Relaxed structures from a DFT study of interstitial H near the interface of Si3N4 on the polar faces of GaN

They can include metastable forms and reference structures, such as a clean host or a free molecule. Learned potentials proposed many of the starting structures, and made any amorphous part.

A periodic cell (Ga75H22N146Si50, net moment 1 μB), relaxed in r2SCAN:
293
Lattice="11.4786 0 0 -0.4415 11.4701 0 -0.2932 -0.2245 23.9293" pbc="T T T"
H 7.232 10.305 0.015
N 10.16 1.228 0.43
N 0.032 6.626 0.528
N 9.176 4.4 0.67
N 1.684 0.426 0.835
N 6.988 1.962 0.785
N 3.835 2.709 0.831
N 0.763 3.559 0.824
N 6.129 4.976 0.755
N 3.062 5.769 0.85
N 2.166 8.857 0.817
N 10.536 9.638 0.765
N 4.3 11.089 0.777
N 8.29 7.354 0.907
N 5.259 8.077 0.883
N 7.413 10.404 1.004
Ga 8.733 2.492 1.238
Ga 0.399 1.672 1.347
Ga 1.79 7.027 1.331
Ga 10.121 7.841 1.308
Ga 9.228 10.973 1.304
Ga 6.525 0.273 1.442
Ga 3.37 0.898 1.448
Ga 5.689 3.168 1.399
Ga 10.942 4.861 1.384
Ga 7.842 5.559 1.445
Ga 4.754 6.259 1.402
Ga 0.837 10.178 1.378
Ga 2.582 4.081 1.451
Ga 6.991 8.616 1.548
Ga 3.914 9.337 1.483
N 0.356 1.735 3.329
N 8.791 2.502 3.26
N 10.96 4.802 3.312
N 1.696 7.083 3.33
N 10.094 7.845 3.282
N 9.216 10.937 3.289
N 6.529 0.197 3.396
N 3.47 0.945 3.399
N 5.651 3.258 3.361
N 2.571 4 3.398
N 7.872 5.55 3.369
N 4.815 6.315 3.376
N 3.906 9.362 3.405
N 0.81 10.114 3.359
N 6.996 8.615 3.454
Ga -0.066 6.567 3.874
Ga 1.68 0.444 3.982
Ga 10.088 1.238 3.981
Ga 7.01 1.995 3.953
Ga 3.901 2.729 4.021
Ga 0.808 3.498 3.98
Ga 9.199 4.262 3.963
Ga 6.101 5.025 4.01
Ga 3.029 5.801 3.966
Ga 8.341 7.336 4
Ga 5.225 8.082 4.05
Ga 2.125 8.858 4.008
Ga 10.519 9.647 3.962
Ga 7.452 10.43 4.001
Ga 4.342 11.158 4.05
H 0.254 7.694 5.641
N 10.097 1.238 5.949
N 7.013 1.995 5.927
N 0.819 3.533 5.944
N 9.232 4.304 5.923
N 3.055 5.784 5.94
N -0.038 6.734 5.895
N 8.305 7.347 5.948
N 10.52 9.643 5.939
N 1.687 0.456 5.959
N 3.906 2.738 5.974
N 6.125 5.026 5.955
N 5.214 8.097 5.987
N 2.125 8.862 5.974
N 7.453 10.421 5.956
N 4.344 11.164 5.995
Ga 6.561 0.218 6.6
Ga 3.447 0.964 6.625
Ga 0.383 1.73 6.626
Ga 8.763 2.499 6.585
Ga 5.675 3.241 6.595
Ga 2.595 4.013 6.609
Ga 10.972 4.727 6.616
Ga 7.878 5.555 6.571
Ga 4.816 6.295 6.604
Ga 6.976 8.643 6.58
Ga 3.898 9.386 6.615
Ga 0.805 10.159 6.639
Ga 9.21 10.933 6.61
Ga 1.866 7.071 6.674
Ga 9.968 7.939 6.67
N 8.763 2.511 8.537
N 5.668 3.242 8.546
N 10.999 4.817 8.532
N 7.879 5.574 8.506
N 6.993 8.635 8.524
N 6.549 0.202 8.562
N 3.446 0.971 8.581
N 0.391 1.74 8.599
N 2.583 4.024 8.565
N 4.792 6.294 8.551
N 1.731 7.091 8.57
N 10.095 7.915 8.58
N 3.891 9.364 8.554
N 0.816 10.155 8.605
N 9.215 10.92 8.572
Ga 9.202 4.312 9.137
Ga 8.314 7.358 9.15
Ga 10.088 1.238 9.203
Ga 6.996 1.986 9.194
Ga 3.903 2.75 9.227
Ga 6.129 5.018 9.168
Ga 3.031 5.792 9.23
Ga -0.053 6.619 9.152
Ga 5.232 8.09 9.152
Ga 2.14 8.879 9.248
Ga 7.445 10.407 9.196
Ga 4.322 11.149 9.183
Ga 1.71 0.453 9.297
Ga 0.843 3.52 9.255
Ga 10.545 9.702 9.309
N 10.067 1.248 11.141
N 9.204 4.348 11.056
N 6.145 4.989 11.116
N -0.056 6.642 11.065
N 8.344 7.381 11.054
N 5.248 8.052 11.086
N 4.28 11.098 11.119
N 6.998 1.966 11.161
N 3.901 2.761 11.181
N 0.831 3.535 11.245
N 3.011 5.804 11.163
N 2.151 8.838 11.196
N 7.434 10.399 11.162
N 1.724 0.436 11.283
N 10.558 9.751 11.333
Ga 6.481 0.16 11.719
Ga 8.778 2.57 11.704
Ga 10.964 4.874 11.664
Ga 7.872 5.626 11.729
Ga 4.804 6.256 11.718
Ga 10.094 7.907 11.743
Ga 6.999 8.597 11.717
Ga 5.674 3.222 11.785
Ga 1.68 7.056 11.829
Ga 3.938 9.289 11.767
Ga 3.499 0.97 11.873
Ga 0.352 1.717 11.862
Ga 2.607 4.053 11.937
Ga 9.129 11.007 11.884
Ga 0.933 10.11 12.028
H 0.203 1.537 13.4
N 6.103 -0.018 13.548
H 3.81 1.137 13.461
N 8.944 2.952 13.556
N 10.795 5.2 13.593
N 8.083 5.776 13.643
N 5.016 6.1 13.611
N 10 7.819 13.638
N 6.985 8.281 13.603
N 1.405 7.124 13.748
N 2.954 4.272 13.807
N 4.063 8.677 13.755
N 9.023 -0.006 13.944
N 5.581 3.135 13.868
H -0.013 4.535 14.012
N 1.576 9.811 13.969
H 6.552 3.378 14.097
Si 9.15 4.572 14.09
H 4.267 9.614 14.14
Si 8.403 7.419 14.156
Si 5.499 7.607 14.205
Si -0.216 6.835 14.272
Si 4.561 4.644 14.361
H 0.446 2.656 14.452
Si 2.388 8.331 14.492
H 9.322 10.966 14.49
Si 5.578 1.316 14.565
Si 6.956 11.171 14.624
Si 8.827 1.712 14.717
N 0.551 3.394 15.155
N 7.244 1.37 15.277
Si 2.176 3.897 15.272
Si 0.896 10.591 15.258
N 1.518 0.8 15.504
N 10.67 10.635 15.68
N 3.368 2.727 15.849
N 9.204 4.323 15.756
N 4.649 0.441 15.904
N 10.093 1.83 15.912
N 5.696 7.639 15.914
N 8.472 7.856 15.862
N 6.587 10.165 15.929
N -0.385 6.783 16.02
N 4.713 4.822 16.091
Si 10.614 3.452 16.177
N 2.805 8.032 16.178
Si -0.106 0.797 16.28
Si 3.018 1.165 16.279
H 9.048 5.113 16.369
N 1.956 5.246 16.401
Si 7.04 8.581 16.446
Si 9.808 7.579 16.902
Si 4.377 7.917 16.909
N 1.291 10.024 16.901
Si 5.269 10.854 16.92
Si 4.54 3.329 16.981
H 6.419 2.044 17.057
Si 3.451 5.382 17.205
Si 0.503 5.743 17.155
Si -0.362 10.191 17.302
N 4.25 9.567 17.537
N 11.076 4.201 17.615
Si 2.512 9.159 17.606
N 5.696 2.345 17.717
H 6.812 6.036 17.834
N 2.591 1.339 17.927
N 10.307 8.908 17.944
N -0.145 0.309 18.003
N 9.399 6.426 18.09
N 4.067 6.686 18.105
N 6.857 0.109 18.173
N 3.498 3.989 18.198
N 7.089 8.757 18.156
H 2.046 0.599 18.341
H 8.742 2.13 18.645
N 0.607 6.737 18.59
Si 7.927 5.982 18.793
Si 2.671 2.719 18.933
Si 7.374 10.35 18.882
Si 5.917 1.262 19.149
N 9.64 2.196 19.118
Si 10.061 3.876 19.051
N 8.354 4.415 19.332
N 2.109 8.839 19.338
Si 10.361 0.676 19.416
Si 10.568 6.502 19.373
N 8.98 10.662 19.504
Si 10.112 9.287 19.647
Si 6.503 8.115 19.721
Si 4.279 6.265 19.827
N 4.978 -0.077 19.95
Si 1.608 7.257 19.941
N 1.295 3.016 19.957
N 3.809 2.29 20.121
N 10.928 4.967 20.075
N 5.429 4.89 20.164
N 7.499 6.849 20.247
N 2.567 5.848 20.27
N 9.9 7.761 20.319
N 4.896 7.912 20.275
N 6.64 9.744 20.318
N 6.399 2.462 20.365
Si 7.113 4.027 20.43
N 2.143 0.307 20.504
Si 1.126 4.642 20.607
N -0.027 9.878 20.603
Si 1.718 10.053 20.584
Si 3.776 0.729 20.793
Si 4.895 3.356 20.751
Si 4.781 9.726 20.803
Si 1.13 1.587 21.046
N 10.989 0.927 21.127
H -0.386 10.695 21.115
Si 8.694 7.363 21.468
H 0.169 8.224 21.518
N 0.707 7.358 21.556
N 3.138 9.866 21.677
Si 7.26 10.086 21.916
N 8.362 0.278 22.139
N 7.361 4.293 22.166
N 0.776 4.819 22.315
N 8.205 8.737 22.319
N 4.515 3.629 22.409
N 9.546 6.017 22.356
N 5.53 10.138 22.405
H 7.562 0.819 22.489
N 4.078 0.93 22.469
Si 9.804 1.25 22.49
N 1.675 2.29 22.529
N 10.12 3.027 22.509
H 5.494 6.113 22.556
Si -0.163 6.228 22.636
Si 8.966 4.387 22.824
Si 5.785 4.715 22.935
Si 3.427 2.397 23.039
Si 0.381 3.341 23.031
Si 4.05 10.82 22.957
H 1.933 8.643 23.724
H 10.18 9.41 23.672
H 7.929 7.286 23.826
H 5.004 7.91 23.792

A periodic cell (Ga75H22N146Si50, charge -1), relaxed in r2SCAN:
293
Lattice="11.4786 0 0 -0.4415 11.4701 0 -0.2932 -0.2245 23.9293" pbc="T T T"
H 7.294 10.301 0.028
N 10.165 1.232 0.452
N 0.036 6.635 0.518
N 9.193 4.409 0.692
N 10.539 9.644 0.743
N 1.696 0.461 0.783
N 7.003 1.961 0.8
N 3.849 2.713 0.84
N 0.767 3.581 0.839
N 6.137 4.971 0.766
N 3.082 5.759 0.794
N 2.17 8.862 0.793
N 4.305 11.087 0.788
N 8.267 7.349 0.881
N 5.252 8.084 0.901
N 7.431 10.403 1.022
Ga 8.747 2.5 1.267
Ga 1.809 7.019 1.32
Ga 10.104 7.845 1.291
Ga 0.847 10.205 1.339
Ga 0.414 1.688 1.362
Ga 5.7 3.165 1.416
Ga 10.962 4.899 1.444
Ga 4.752 6.259 1.412
Ga 9.251 10.964 1.354
Ga 6.537 0.267 1.457
Ga 3.371 0.902 1.456
Ga 2.595 4.095 1.462
Ga 7.848 5.56 1.464
Ga 3.896 9.336 1.518
Ga 6.989 8.614 1.562
N 10.023 7.828 3.214
N 0.36 1.767 3.335
N 8.808 2.505 3.279
N 1.757 7.038 3.266
N 0.836 10.204 3.281
N 9.249 10.917 3.321
N 6.538 0.19 3.408
N 3.487 0.955 3.402
N 5.663 3.255 3.373
N 2.583 3.995 3.402
N 10.981 4.878 3.36
N 7.872 5.536 3.38
N 4.829 6.309 3.38
N 3.873 9.357 3.43
N 6.98 8.615 3.465
Ga 1.687 0.471 3.974
Ga 10.106 1.222 3.993
Ga 7.023 1.991 3.962
Ga 3.909 2.732 4.027
Ga 0.8 3.541 3.995
Ga 9.236 4.281 3.983
Ga 6.109 5.025 4.02
Ga 3.037 5.8 3.97
Ga -0.022 6.737 4.039
Ga 8.337 7.333 3.994
Ga 2.009 8.832 4.039
Ga 10.618 9.562 3.999
Ga 7.477 10.421 4.007
Ga 5.205 8.09 4.056
Ga 4.337 11.14 4.054
H 0.347 8.349 4.671
N 7.008 1.989 5.936
N 9.212 4.27 5.94
N 3.023 5.808 5.945
N 8.354 7.347 5.948
N 1.691 0.452 5.957
N 10.092 1.234 5.964
N 3.904 2.744 5.982
N 0.815 3.499 5.958
N 6.118 5.034 5.966
N -0.075 6.528 6.022
N 5.238 8.095 5.996
N 2.173 8.886 6.016
N 10.498 9.683 5.989
N 7.449 10.419 5.965
N 4.348 11.166 6.004
Ga 6.559 0.211 6.596
Ga 3.445 0.963 6.616
Ga 0.385 1.724 6.619
Ga 8.763 2.496 6.584
Ga 5.675 3.246 6.59
Ga 2.576 4.027 6.595
Ga 10.979 4.764 6.608
Ga 7.893 5.559 6.557
Ga 4.784 6.303 6.594
Ga 1.704 7.091 6.592
Ga 10.123 7.88 6.596
Ga 7.016 8.623 6.568
Ga 3.915 9.376 6.622
Ga 0.809 10.14 6.618
Ga 9.203 10.928 6.624
N 8.759 2.498 8.545
N 5.67 3.238 8.548
N 7.884 5.568 8.502
N 4.791 6.289 8.549
N 1.723 7.087 8.546
N 7.003 8.627 8.521
N 6.548 0.197 8.566
N 3.447 0.968 8.581
N 0.393 1.724 8.603
N 2.579 4.019 8.562
N 10.993 4.775 8.569
N 10.112 7.904 8.561
N 3.906 9.36 8.57
N 0.822 10.151 8.604
N 9.209 10.919 8.593
Ga 9.204 4.3 9.133
Ga -0.051 6.596 9.133
Ga 8.341 7.356 9.119
Ga 5.243 8.082 9.14
Ga 10.089 1.233 9.2
Ga 6.995 1.979 9.188
Ga 3.899 2.752 9.212
Ga 0.838 3.508 9.246
Ga 6.132 5.02 9.151
Ga 3.016 5.801 9.197
Ga 2.14 8.859 9.217
Ga 7.442 10.398 9.189
Ga 4.322 11.145 9.177
Ga 1.71 0.442 9.286
Ga 10.547 9.681 9.276
N 8.347 7.377 11.04
N 10.068 1.247 11.145
N 9.196 4.341 11.061
N 6.144 4.987 11.108
N 3.009 5.802 11.148
N -0.057 6.635 11.061
N 5.251 8.046 11.081
N 4.279 11.097 11.119
N 6.995 1.96 11.162
N 3.899 2.759 11.174
N 0.832 3.526 11.25
N 2.149 8.833 11.184
N 7.431 10.393 11.162
N 1.724 0.432 11.28
N 10.558 9.744 11.323
Ga 10.963 4.868 11.65
Ga 6.48 0.154 11.716
Ga 8.775 2.565 11.702
Ga 7.872 5.625 11.717
Ga 4.8 6.252 11.704
Ga 10.096 7.898 11.729
Ga 7.002 8.587 11.705
Ga 3.935 9.282 11.746
Ga 5.672 3.221 11.772
Ga 1.678 7.051 11.813
Ga 3.498 0.968 11.863
Ga 0.354 1.713 11.861
Ga 2.606 4.054 11.924
Ga 9.131 10.999 11.861
Ga 0.931 10.104 12.008
H 0.205 1.521 13.399
N 6.102 -0.021 13.547
H 3.809 1.135 13.453
N 8.945 2.949 13.556
N 10.794 5.199 13.587
N 8.082 5.775 13.637
N 5.014 6.099 13.603
N 9.999 7.818 13.631
N 6.985 8.28 13.597
N 1.404 7.123 13.741
N 4.061 8.676 13.746
N 2.953 4.27 13.801
N 9.023 -0.009 13.938
N 5.58 3.133 13.863
H -0.013 4.534 14.002
N 1.57 9.811 13.964
H 6.552 3.377 14.089
Si 9.151 4.571 14.082
Si 8.403 7.418 14.15
H 4.266 9.615 14.123
Si 5.497 7.606 14.195
Si -0.216 6.834 14.264
H 0.446 2.654 14.45
Si 4.559 4.644 14.354
Si 2.386 8.332 14.482
H 9.322 10.963 14.483
Si 5.58 1.316 14.56
Si 6.957 11.169 14.619
Si 8.829 1.709 14.712
N 0.551 3.392 15.152
N 7.246 1.368 15.273
Si 2.175 3.898 15.266
Si 0.894 10.591 15.255
N 1.518 0.798 15.506
N 10.669 10.637 15.682
N 3.366 2.727 15.847
N 9.204 4.325 15.75
N 4.651 0.444 15.902
N 10.093 1.83 15.911
N 5.695 7.641 15.907
N 8.471 7.856 15.858
N 6.589 10.167 15.929
N -0.385 6.784 16.015
N 4.71 4.822 16.086
Si 10.613 3.453 16.172
N 2.805 8.034 16.172
Si -0.106 0.798 16.284
Si 3.018 1.165 16.28
H 9.051 5.116 16.362
N 1.955 5.247 16.396
Si 7.04 8.582 16.443
Si 9.807 7.58 16.899
Si 4.376 7.919 16.902
N 1.29 10.022 16.899
Si 5.271 10.856 16.919
Si 4.538 3.33 16.978
H 6.419 2.047 17.058
Si 3.45 5.384 17.203
Si 0.502 5.746 17.152
Si -0.362 10.193 17.304
N 4.25 9.568 17.532
N 11.075 4.202 17.611
Si 2.512 9.159 17.605
N 5.694 2.349 17.715
H 6.816 6.036 17.833
N 2.594 1.341 17.928
N 10.304 8.91 17.943
N -0.144 0.311 18.007
N 9.4 6.428 18.088
N 4.068 6.688 18.101
N 6.854 0.113 18.172
N 3.497 3.99 18.195
N 7.089 8.761 18.155
H 2.053 0.599 18.346
N 0.609 6.742 18.585
H 8.738 2.131 18.671
Si 7.929 5.982 18.795
Si 2.675 2.72 18.937
Si 7.372 10.355 18.883
N 9.647 2.198 19.121
Si 10.064 3.879 19.051
Si 5.911 1.268 19.152
N 8.358 4.417 19.335
N 2.11 8.843 19.337
Si 10.366 0.679 19.428
Si 10.571 6.505 19.373
N 8.98 10.667 19.505
Si 10.11 9.29 19.648
Si 6.504 8.119 19.723
Si 4.282 6.267 19.827
Si 1.608 7.259 19.942
N 4.976 -0.074 19.95
N 1.3 3.018 19.961
N 3.822 2.289 20.116
N 10.933 4.969 20.07
N 5.432 4.892 20.162
N 7.5 6.852 20.245
N 2.569 5.851 20.267
N 9.9 7.763 20.316
N 4.897 7.915 20.273
N 6.639 9.75 20.318
N 6.406 2.466 20.365
Si 7.122 4.029 20.443
N 2.144 0.314 20.511
Si 1.127 4.643 20.613
N -0.026 9.884 20.597
Si 1.72 10.058 20.587
Si 3.779 0.731 20.802
Si 4.901 3.359 20.756
Si 4.781 9.732 20.808
N 10.992 0.929 21.141
Si 1.132 1.593 21.062
H -0.385 10.699 21.113
Si 8.697 7.363 21.471
H 0.17 8.226 21.517
N 0.707 7.359 21.551
N 3.139 9.871 21.678
Si 7.26 10.092 21.92
N 8.366 0.281 22.153
N 7.369 4.293 22.177
N 0.774 4.825 22.313
N 8.207 8.744 22.306
N 4.524 3.627 22.411
N 9.548 6.017 22.351
N 5.53 10.143 22.404
H 7.572 0.812 22.534
N 4.082 0.933 22.475
Si 9.807 1.253 22.521
N 1.684 2.308 22.534
N 10.126 3.029 22.522
H 5.502 6.109 22.564
Si -0.161 6.232 22.647
Si 8.975 4.39 22.848
Si 5.791 4.713 22.953
Si 4.053 10.822 22.972
Si 3.434 2.401 23.053
Si 0.386 3.354 23.051
H 1.962 8.644 23.703
H 10.154 9.429 23.654
H 7.872 7.261 23.803
H 4.988 7.92 23.811

A periodic cell (Ga75H22N146Si50, charge -1), relaxed in r2SCAN:
293
Lattice="11.4786 0 0 -0.4415 11.4701 0 -0.2932 -0.2245 23.9293" pbc="T T T"
H 7.202 10.285 0.012
N 10.162 1.235 0.432
N 0.037 6.626 0.531
N 9.181 4.405 0.68
N 1.69 0.434 0.811
N 6.993 1.967 0.788
N 3.84 2.712 0.841
N 0.768 3.562 0.831
N 6.136 4.978 0.768
N 3.067 5.771 0.838
N 2.177 8.855 0.808
N 10.539 9.637 0.759
N 4.304 11.097 0.774
N 8.305 7.353 0.916
N 5.276 8.07 0.884
N 7.408 10.399 0.994
Ga 8.736 2.501 1.256
Ga 10.137 7.84 1.334
Ga 9.225 10.973 1.293
Ga 0.409 1.672 1.361
Ga 5.693 3.17 1.417
Ga 10.952 4.866 1.412
Ga 4.751 6.26 1.423
Ga 1.795 7.026 1.351
Ga 0.847 10.184 1.367
Ga 6.531 0.276 1.45
Ga 3.366 0.899 1.462
Ga 2.588 4.091 1.472
Ga 7.849 5.564 1.469
Ga 3.931 9.336 1.472
Ga 7.006 8.61 1.565
N 0.363 1.73 3.334
N 8.794 2.509 3.265
N 10.967 4.814 3.319
N 1.7 7.087 3.321
N 10.114 7.845 3.282
N 0.82 10.119 3.328
N 9.209 10.954 3.258
N 6.534 0.204 3.397
N 3.467 0.947 3.408
N 5.653 3.263 3.373
N 2.571 4.008 3.41
N 7.878 5.557 3.385
N 4.812 6.319 3.387
N 3.938 9.37 3.379
N 7.018 8.612 3.464
Ga 10.522 9.658 3.938
Ga 1.678 0.427 4.016
Ga 10.092 1.238 3.986
Ga 7.013 2 3.967
Ga 3.896 2.734 4.037
Ga 0.805 3.501 4.001
Ga 9.213 4.271 3.985
Ga 6.104 5.037 4.03
Ga 3.016 5.818 4.01
Ga -0.047 6.59 3.989
Ga 8.377 7.343 4.041
Ga 2.145 8.864 3.985
Ga 7.459 10.432 4.004
Ga 5.241 8.087 4.059
Ga 4.346 11.159 4.054
N 10.086 1.243 5.95
N 7.005 1.996 5.934
N 9.205 4.272 5.933
N -0.072 6.508 5.897
N 2.228 8.892 5.89
N 10.464 9.707 5.851
N 1.677 0.406 5.981
N 3.895 2.743 5.985
N 0.815 3.483 5.955
N 6.117 5.042 5.969
N 3.002 5.828 5.966
N 8.393 7.358 5.976
N 5.261 8.095 5.991
N 7.438 10.426 5.955
N 4.351 11.177 5.997
Ga 6.556 0.219 6.599
Ga 3.425 0.953 6.623
Ga 0.389 1.701 6.625
Ga 8.76 2.502 6.587
Ga 5.668 3.251 6.593
Ga 2.571 4.041 6.601
Ga 10.982 4.77 6.575
Ga 7.898 5.577 6.564
Ga 4.771 6.309 6.6
Ga 1.646 7.165 6.617
Ga 10.229 7.919 6.633
Ga 7.039 8.621 6.576
Ga 3.927 9.377 6.594
Ga 9.203 10.928 6.588
Ga 0.783 10.018 6.65
H 0.381 8.402 7.255
N 8.761 2.502 8.543
N 5.67 3.24 8.548
N 10.994 4.802 8.539
N 7.878 5.565 8.506
N 6.989 8.633 8.525
N 3.889 9.362 8.546
N 6.549 0.199 8.565
N 3.451 0.976 8.586
N 0.39 1.741 8.607
N 2.583 4.017 8.566
N 4.797 6.29 8.553
N 1.75 7.066 8.581
N 10.059 7.9 8.611
N 9.218 10.915 8.562
N 0.83 10.204 8.663
Ga 9.211 4.31 9.125
Ga -0.051 6.622 9.138
Ga 8.312 7.353 9.138
Ga 5.228 8.09 9.136
Ga 10.091 1.229 9.191
Ga 6.996 1.983 9.187
Ga 3.902 2.754 9.214
Ga 0.832 3.528 9.236
Ga 6.133 5.02 9.153
Ga 3.028 5.793 9.211
Ga 2.123 8.864 9.223
Ga 7.45 10.399 9.179
Ga 4.316 11.142 9.17
Ga 1.714 0.472 9.311
Ga 10.553 9.68 9.282
N 10.067 1.247 11.138
N 9.199 4.345 11.055
N 6.144 4.989 11.11
N -0.058 6.64 11.068
N 8.332 7.377 11.059
N 5.244 8.053 11.08
N 4.278 11.098 11.115
N 6.995 1.963 11.161
N 3.902 2.763 11.18
N 0.828 3.535 11.245
N 3.014 5.8 11.162
N 2.148 8.838 11.193
N 7.435 10.395 11.154
N 1.73 0.453 11.316
N 10.555 9.751 11.335
Ga 6.483 0.153 11.708
Ga 8.777 2.568 11.696
Ga 10.961 4.875 11.652
Ga 7.87 5.623 11.722
Ga 4.802 6.256 11.707
Ga 10.088 7.902 11.728
Ga 6.995 8.593 11.709
Ga 5.675 3.226 11.776
Ga 1.679 7.053 11.815
Ga 3.931 9.285 11.751
Ga 3.51 0.976 11.864
Ga 0.347 1.727 11.867
Ga 2.604 4.056 11.926
Ga 9.131 11.002 11.864
Ga 0.929 10.111 12.009
H 0.171 1.548 13.404
N 6.101 -0.039 13.537
H 3.887 1.16 13.469
N 8.941 2.951 13.553
N 10.791 5.199 13.591
N 8.078 5.774 13.642
N 5.013 6.101 13.607
N 9.996 7.818 13.633
N 6.981 8.283 13.603
N 1.402 7.123 13.746
N 2.95 4.267 13.804
N 4.059 8.675 13.752
N 9.018 -0.007 13.937
N 5.579 3.14 13.859
H -0.016 4.534 14.004
N 1.573 9.813 13.969
H 6.549 3.377 14.096
Si 9.147 4.571 14.084
Si 8.4 7.418 14.149
H 4.265 9.614 14.128
Si 5.495 7.607 14.198
Si -0.219 6.835 14.264
Si 4.558 4.644 14.352
Si 5.549 1.304 14.532
H 0.44 2.659 14.451
Si 2.384 8.332 14.484
H 9.317 10.965 14.48
Si 6.951 11.169 14.616
Si 8.816 1.71 14.708
N 0.548 3.391 15.16
N 7.229 1.367 15.259
Si 2.173 3.897 15.269
Si 0.893 10.591 15.256
N 1.514 0.8 15.504
N 10.668 10.636 15.681
N 3.364 2.725 15.849
N 9.199 4.324 15.753
N 4.641 0.435 15.899
N 10.083 1.83 15.91
N 5.693 7.64 15.912
N 8.469 7.856 15.859
N 6.586 10.168 15.929
N -0.387 6.785 16.017
N 4.709 4.821 16.086
Si 10.607 3.452 16.174
N 2.802 8.035 16.177
Si -0.113 0.799 16.276
Si 3.014 1.163 16.28
H 9.045 5.117 16.361
N 1.953 5.246 16.401
Si 7.037 8.582 16.441
Si 9.806 7.581 16.898
Si 4.375 7.92 16.905
N 1.289 10.028 16.903
Si 5.267 10.856 16.915
H 6.408 2.036 17.044
Si 4.537 3.329 16.975
Si 3.45 5.383 17.201
Si 0.5 5.746 17.152
Si -0.364 10.195 17.302
N 4.249 9.568 17.537
N 11.07 4.202 17.614
Si 2.511 9.161 17.604
N 5.693 2.344 17.71
H 6.812 6.04 17.836
N 2.589 1.342 17.929
N 10.305 8.911 17.943
N -0.149 0.314 18.003
N 9.397 6.431 18.09
N 4.066 6.687 18.103
N 6.856 0.113 18.17
N 3.499 3.991 18.196
N 7.088 8.76 18.154
H 2.043 0.603 18.344
H 8.743 2.132 18.646
N 0.606 6.74 18.589
Si 7.927 5.985 18.795
Si 2.671 2.723 18.934
Si 7.373 10.354 18.879
Si 5.917 1.268 19.146
N 9.64 2.199 19.122
Si 10.06 3.88 19.051
N 8.354 4.42 19.335
N 2.108 8.842 19.338
Si 10.362 0.68 19.421
Si 10.568 6.505 19.373
N 8.979 10.666 19.505
Si 10.111 9.29 19.646
Si 6.503 8.12 19.721
Si 4.279 6.269 19.826
N 4.977 -0.069 19.948
Si 1.606 7.26 19.943
N 1.294 3.02 19.958
N 3.809 2.297 20.121
N 10.928 4.97 20.074
N 5.428 4.895 20.164
N 7.499 6.854 20.247
N 2.567 5.852 20.271
N 9.901 7.765 20.318
N 4.896 7.917 20.273
N 6.64 9.75 20.317
N 6.399 2.468 20.363
Si 7.115 4.032 20.437
N 2.143 0.313 20.507
Si 1.124 4.645 20.611
N -0.027 9.884 20.6
Si 1.72 10.058 20.585
Si 3.776 0.737 20.794
Si 4.895 3.362 20.756
Si 4.782 9.734 20.803
N 10.99 0.932 21.134
Si 1.131 1.593 21.053
H -0.386 10.699 21.114
Si 8.696 7.367 21.471
H 0.167 8.226 21.52
N 0.707 7.361 21.559
N 3.14 9.874 21.675
Si 7.263 10.095 21.916
N 8.364 0.285 22.143
N 7.364 4.295 22.172
N 0.775 4.824 22.317
N 8.207 8.745 22.312
N 4.52 3.632 22.414
N 9.547 6.021 22.357
N 5.531 10.148 22.4
H 7.568 0.818 22.516
N 4.08 0.938 22.468
Si 9.805 1.259 22.503
N 1.68 2.3 22.531
N 10.124 3.034 22.513
H 5.501 6.111 22.563
Si -0.161 6.232 22.65
Si 8.969 4.392 22.838
Si 0.385 3.348 23.043
Si 5.789 4.716 22.951
Si 4.053 10.83 22.96
Si 3.43 2.402 23.051
H 1.943 8.627 23.716
H 10.174 9.395 23.667
H 7.945 7.275 23.835
H 5.031 7.886 23.794
